Relaxed surfaces of N8HLi23 (P3m1)

Miller indices refer to the conventional cell with roughly a = 7.0 Å, c = 6.3 Å. A slab's termination, or an adsorbate's site, needn't be the most stable one. Unless it was free, the lattice is the bulk crystal's, which may come from another functional.

A (10-10) slab (2 H, 46 Li and 16 N atoms), relaxed in r2SCAN with the first 27 atoms held:
64
Lattice="6.2941 0 0 0 7.079 0 0 0 26.3683" pbc="T T F"
Li 1.473 0 11.117
N 4.632 0 11.117
H 5.666 0 11.117
Li 0.535 3.539 11.099
N 4.767 3.539 11.091
Li 2.729 3.539 11.236
Li 3.519 1.503 11.985
Li 3.519 5.576 11.985
N 1.563 1.808 12.161
Li 5.808 1.854 12.188
Li 5.808 5.225 12.188
N 1.563 5.271 12.161
Li 1.585 0 13.208
Li 4.778 0 13.238
Li 1.506 3.539 13.161
Li 4.563 3.539 13.161
Li 2.729 1.872 14.123
Li 2.729 5.207 14.123
N 4.767 1.748 14.195
Li 0.535 1.754 14.191
Li 0.535 5.325 14.191
N 4.767 5.331 14.195
Li 5.808 3.539 15.106
N 1.559 0 15.204
Li 3.58 0 15.204
Li 5.824 0 15.204
N 1.563 3.539 15.159
Li 4.727 0 7.142
Li 4.657 3.539 7.06
Li 2.728 1.509 7.954
Li 0.401 1.956 7.971
Li 0.401 5.123 7.971
Li 2.728 5.57 7.954
N 4.696 1.783 8.115
N 4.696 5.296 8.115
Li 3.414 3.539 8.939
N 1.624 0 8.967
Li 5.936 0 9.009
N 1.424 3.539 9
Li 5.684 3.539 9.13
Li 3.593 0 9.368
Li 1.557 1.81 9.988
Li 1.557 5.269 9.988
Li 4.724 1.843 10.072
Li 4.724 5.236 10.072
Li 3.51 3.539 15.546
Li 1.641 1.728 16.188
Li 4.794 1.725 16.218
Li 1.641 5.351 16.188
Li 4.794 5.354 16.218
Li 0.681 0 17.139
N 4.865 0 17.195
Li 1.147 3.539 17.161
N 4.573 3.539 17.256
Li 2.939 0 17.531
H 5.449 3.539 17.797
Li 3.317 2.248 18.168
Li 3.317 4.831 18.168
Li 5.8 1.456 18.286
N 1.465 1.735 18.255
N 1.465 5.343 18.255
Li 5.8 5.623 18.286
Li 1.523 0 19.309
Li 1.326 3.539 19.285

A (11-20) slab (3 H, 69 Li and 24 N atoms), relaxed in r2SCAN with the first 48 atoms held:
96
Lattice="6.2941 0 0 0 12.2612 0 0 0 25.2129" pbc="T T F"
Li 3.519 6.998 10.569
Li 2.729 3.006 10.734
N 1.563 1.044 10.798
Li 5.808 1.071 10.752
Li 0.535 9.205 10.821
N 4.767 9.209 10.815
Li 1.585 11.216 10.796
Li 4.778 11.201 10.77
Li 0.535 3.074 10.853
N 4.767 3.078 10.859
Li 1.585 5.085 10.878
Li 4.778 5.07 10.903
N 1.563 7.175 10.875
Li 5.808 7.201 10.921
Li 2.729 9.137 10.939
Li 3.519 0.867 11.104
Li 1.473 0 12.606
N 4.632 0 12.606
H 5.666 0 12.606
Li 1.585 2.091 12.606
Li 4.778 2.121 12.606
N 1.559 4.087 12.606
Li 3.58 4.087 12.606
Li 5.824 4.087 12.606
Li 0.535 6.112 12.606
N 4.767 6.105 12.606
Li 2.729 6.249 12.606
Li 1.506 8.174 12.606
Li 4.563 8.174 12.606
Li 5.808 10.12 12.606
N 1.563 10.173 12.606
Li 3.519 10.526 12.606
Li 3.519 0.867 14.109
Li 1.585 5.085 14.335
Li 4.778 5.07 14.309
N 1.563 7.175 14.338
Li 5.808 7.201 14.292
Li 2.729 9.137 14.273
N 1.563 1.044 14.415
Li 0.535 3.074 14.36
N 4.767 3.078 14.354
Li 0.535 9.205 14.392
N 4.767 9.209 14.398
Li 1.585 11.216 14.417
Li 4.778 11.201 14.443
Li 5.808 1.071 14.461
Li 2.729 3.006 14.479
Li 3.519 6.998 14.643
Li 3.473 1.899 5.956
Li 0.288 1.587 6.155
N 1.88 1.125 7.226
N 4.962 2.359 7.215
Li 1.705 11.33 7.337
Li 0.369 3.465 7.408
Li 3.846 0.611 7.575
Li 2.858 2.984 7.724
Li 6.032 0.78 8.079
H 4.87 6.099 8.225
Li 3.032 5.194 8.863
Li 1.38 2.049 9.038
Li 1.688 8.342 9.05
Li 6.088 10.777 9.015
Li 5.45 3.957 9.146
N 1.433 4.069 9.053
Li 4.895 8.195 9.148
N 1.666 10.237 9.08
Li 3.599 10.456 9.092
Li 2.368 0.125 9.184
Li 4.494 1.958 9.18
Li 0.575 5.907 9.172
N 4.61 12.204 9.211
N 4.814 6.184 9.25
Li 2.368 0.125 16.029
Li 4.494 1.958 16.033
Li 0.575 5.907 16.041
N 4.814 6.184 15.963
N 4.61 12.204 16.002
Li 5.45 3.957 16.067
Li 4.895 8.195 16.065
N 1.666 10.237 16.133
Li 3.599 10.456 16.12
Li 1.38 2.049 16.175
N 1.433 4.069 16.16
Li 1.688 8.342 16.163
Li 6.088 10.777 16.198
Li 3.032 5.194 16.35
H 4.87 6.099 16.988
Li 6.032 0.78 17.134
Li 2.858 2.984 17.489
Li 3.846 0.611 17.638
Li 0.369 3.465 17.805
Li 1.705 11.33 17.876
N 1.88 1.125 17.986
N 4.962 2.359 17.998
Li 0.288 1.587 19.058
Li 3.473 1.899 19.257

A (10-10) slab (2 H, 46 Li and 16 N atoms), relaxed in r2SCAN with the first 22 atoms held:
64
Lattice="6.2941 0 0 0 7.079 0 0 0 25.3014" pbc="T T F"
Li 5.808 3.539 11.045
N 1.559 0 11.143
Li 3.58 0 11.143
Li 5.824 0 11.143
N 1.563 3.539 11.098
Li 3.519 3.539 11.451
Li 1.585 1.729 12.141
Li 4.778 1.703 12.126
Li 1.585 5.35 12.141
Li 4.778 5.376 12.126
Li 0.535 0 13.168
N 4.767 0 13.161
Li 1.473 3.539 13.186
N 4.632 3.539 13.186
H 5.666 3.539 13.186
Li 2.729 0 13.305
Li 3.519 2.037 14.054
Li 3.519 5.042 14.054
N 1.563 1.731 14.23
N 1.563 5.348 14.23
Li 5.808 1.685 14.257
Li 5.808 5.394 14.257
H 4.852 0 6.249
Li 0.242 3.539 6.881
Li 0.66 0 7.109
N 4.833 0 7.275
Li 3.361 1.436 7.279
N 4.585 3.539 7.342
Li 3.361 5.643 7.279
Li 2.627 3.539 7.392
Li 5.616 1.793 8.011
Li 5.616 5.286 8.011
N 1.485 1.826 8.109
N 1.485 5.253 8.109
Li 1.729 0 9.02
Li 4.686 0 9.127
Li 1.25 3.539 9.09
Li 4.584 3.539 9.224
Li 2.799 1.938 9.857
Li 2.799 5.141 9.857
Li 0.535 1.673 10.067
Li 0.535 5.406 10.067
N 4.791 1.751 10.254
N 4.791 5.328 10.254
Li 1.552 0 15.209
Li 1.557 3.539 15.214
Li 4.572 0 15.299
Li 4.764 3.539 15.551
Li 0.552 1.788 16.318
Li 2.688 1.764 16.268
Li 0.552 5.291 16.318
Li 2.688 5.315 16.268
N 4.759 1.762 16.633
N 4.759 5.317 16.633
N 1.598 0 17.172
Li 5.933 0 17.227
N 1.593 3.539 17.16
Li 3.515 0 17.368
Li 3.479 3.539 17.448
Li 6.001 3.539 17.441
Li 1.612 1.718 18.389
Li 1.612 5.361 18.389
Li 4.786 1.739 18.617
Li 4.786 5.34 18.617

A (0001) slab (2 H, 46 Li and 16 N atoms), relaxed in r2SCAN with the first 25 atoms held:
64
Lattice="7.079 0 0 -3.5395 6.1306 0 0 0 25.6423" pbc="T T F"
N 0 0 11.126
Li 0 4.087 11.058
N 3.539 0.026 11.262
Li 1.837 1.06 11.272
Li 5.242 1.06 11.272
N 1.792 3.052 11.262
N 5.287 3.052 11.262
Li 3.539 4.01 11.272
H 0 0 12.161
Li 3.539 2.044 12.318
Li 0 2.141 12.302
Li -1.685 5.06 12.302
Li 1.685 5.06 12.302
Li 3.539 0.018 13.324
Li 1.786 3.056 13.324
Li 5.293 3.056 13.324
Li 0 0 14.261
N 3.539 2.044 14.348
Li 0 4.087 14.294
Li 1.811 1.045 14.373
Li 5.268 1.045 14.373
N 0 2.088 14.351
Li 3.539 4.04 14.373
N -1.731 5.086 14.351
N 1.731 5.086 14.351
Li 3.539 0.106 7.013
Li 1.861 3.012 7.013
Li 5.218 3.012 7.013
Li 0 0 7.477
Li 0 4.087 7.802
N 3.539 2.044 7.98
Li 1.775 1.025 8.094
Li 5.304 1.025 8.094
N 0 2.111 8.074
Li 3.539 4.081 8.094
N -1.711 5.075 8.074
N 1.711 5.075 8.074
Li -1.563 3.185 9.203
Li 1.563 3.185 9.203
Li 0 5.891 9.203
Li 0 1.651 9.955
Li 3.539 2.044 9.994
Li -2.11 5.305 9.955
Li 2.11 5.305 9.955
Li -1.715 3.097 15.485
Li 1.715 3.097 15.485
Li 0 6.068 15.485
Li 0 1.671 16.293
Li -2.092 5.295 16.293
Li 2.092 5.295 16.293
Li 3.539 2.044 16.408
Li 0 4.087 16.979
N 0 0 17.532
N -1.768 3.066 17.554
N 1.768 3.066 17.554
N 0 6.128 17.554
Li 1.813 1.047 17.665
Li 5.266 1.047 17.665
Li 3.539 4.037 17.665
Li 0 2.473 18.479
Li -1.397 4.894 18.479
Li 1.397 4.894 18.479
H 0 0 18.568
Li 3.539 2.044 18.68

A (20-21) slab (4 H, 92 Li and 32 N atoms), relaxed in r2SCAN with the first 56 atoms held:
128
Lattice="7.079 0 0 -3.5395 14.0016 0 0 0 24.7559" pbc="T T F"
Li 1.811 0.967 10.331
Li 5.268 0.967 10.331
Li 1.854 5.69 10.278
Li 5.225 5.69 10.278
Li 3.539 7.907 10.275
Li 0 7.999 10.268
Li 0 12.684 10.329
Li 3.539 12.627 10.41
N 0 4.164 10.726
N 3.539 4.275 10.808
N -1.748 11.292 10.773
N 1.748 11.292 10.773
N 3.539 0.507 11.217
H 0 5.094 11.178
N -1.808 7.521 11.199
N 1.808 7.521 11.199
N 0 0.491 11.259
Li 3.539 10.656 11.614
Li 0 10.883 11.639
Li 1.837 3.831 11.743
Li 5.242 3.831 11.743
Li 3.539 6.132 11.704
Li -1.754 13.145 11.68
Li 1.754 13.145 11.68
Li 0 2.404 11.798
Li 3.539 2.324 12.102
Li 0 6.983 12.098
Li -1.503 9.202 12.214
Li 1.503 9.202 12.214
Li 3.539 8.164 12.542
Li 1.667 1.085 12.702
Li 5.412 1.085 12.702
Li -1.854 11.349 13.034
Li 1.854 11.349 13.034
Li 3.539 13.566 13.031
Li 0 13.657 13.023
Li 3.539 4.341 13.085
Li 1.811 6.626 13.087
Li 5.268 6.626 13.087
Li 0 4.284 13.165
N 1.792 2.949 13.529
N 5.287 2.949 13.529
N 0 9.823 13.481
N 3.539 9.933 13.564
H 0 10.753 13.934
N 0 6.149 14.015
N 3.539 6.166 13.973
N -1.808 13.179 13.955
N 1.808 13.179 13.955
Li 0 2.313 14.37
Li 3.539 2.54 14.395
Li 1.786 4.802 14.435
Li 5.293 4.802 14.435
Li -1.837 9.49 14.499
Li 1.837 9.49 14.499
Li 3.539 11.791 14.46
Li 0 11.128 7.218
Li 1.842 3.982 7.281
Li 5.237 3.982 7.281
H 3.539 12.51 7.348
Li 3.539 1.906 7.353
Li 0 6.704 7.389
Li 3.539 6.556 7.488
Li -1.859 9.128 7.513
Li 1.859 9.128 7.513
Li 0 2.036 7.583
Li -1.713 13.899 7.6
Li 1.713 13.899 7.6
N 1.768 5.614 8.211
N 5.311 5.614 8.211
N 0 12.726 8.229
N 1.848 1.912 8.323
N 5.231 1.912 8.323
N 0 9.008 8.346
N 3.539 12.84 8.323
N 3.539 8.833 8.534
Li 0 5.206 8.874
Li -1.816 7.433 8.881
Li 1.816 7.433 8.881
Li 3.539 10.777 8.925
Li 3.539 0.493 9.013
Li 3.539 4.981 8.952
Li -1.738 12.188 8.983
Li 1.738 12.188 8.983
Li 0 0.659 9.161
Li 1.41 3.504 9.441
Li 5.669 3.504 9.441
Li 0 10.704 9.396
Li 3.539 2.622 9.6
Li -1.895 9.459 9.883
Li 1.895 9.459 9.883
Li 0 8.049 14.582
Li 0 12.605 14.764
Li 3.539 7.979 14.946
Li 2.039 0.821 15.072
Li 5.04 0.821 15.072
Li 3.539 13.786 15.233
Li 1.712 6.738 15.31
Li 5.367 6.738 15.31
Li 1.534 3.113 15.808
Li 5.545 3.113 15.808
Li 0 5.382 15.826
Li 3.539 5.36 15.76
Li 0 10.111 15.818
Li 3.539 10.088 15.848
Li -1.795 12.328 15.792
Li 1.795 12.328 15.792
N -1.801 8.463 16.315
N 1.801 8.463 16.315
N 0 1.481 16.392
N 3.539 1.422 16.482
N 0 11.807 16.611
N 3.539 11.848 16.591
N 1.775 4.885 16.662
N 5.304 4.885 16.662
H 3.539 2.412 16.778
Li 0 8.442 17.094
Li 3.539 8.518 17.244
Li 0 13.579 17.203
Li 1.66 1.533 17.376
Li 5.419 1.533 17.376
Li -1.745 10.989 17.415
Li 1.745 10.989 17.415
Li 3.539 13.504 17.442
Li 1.782 6.629 17.452
Li 5.297 6.629 17.452
Li 0 4.184 17.556
Li 3.539 4.411 17.584
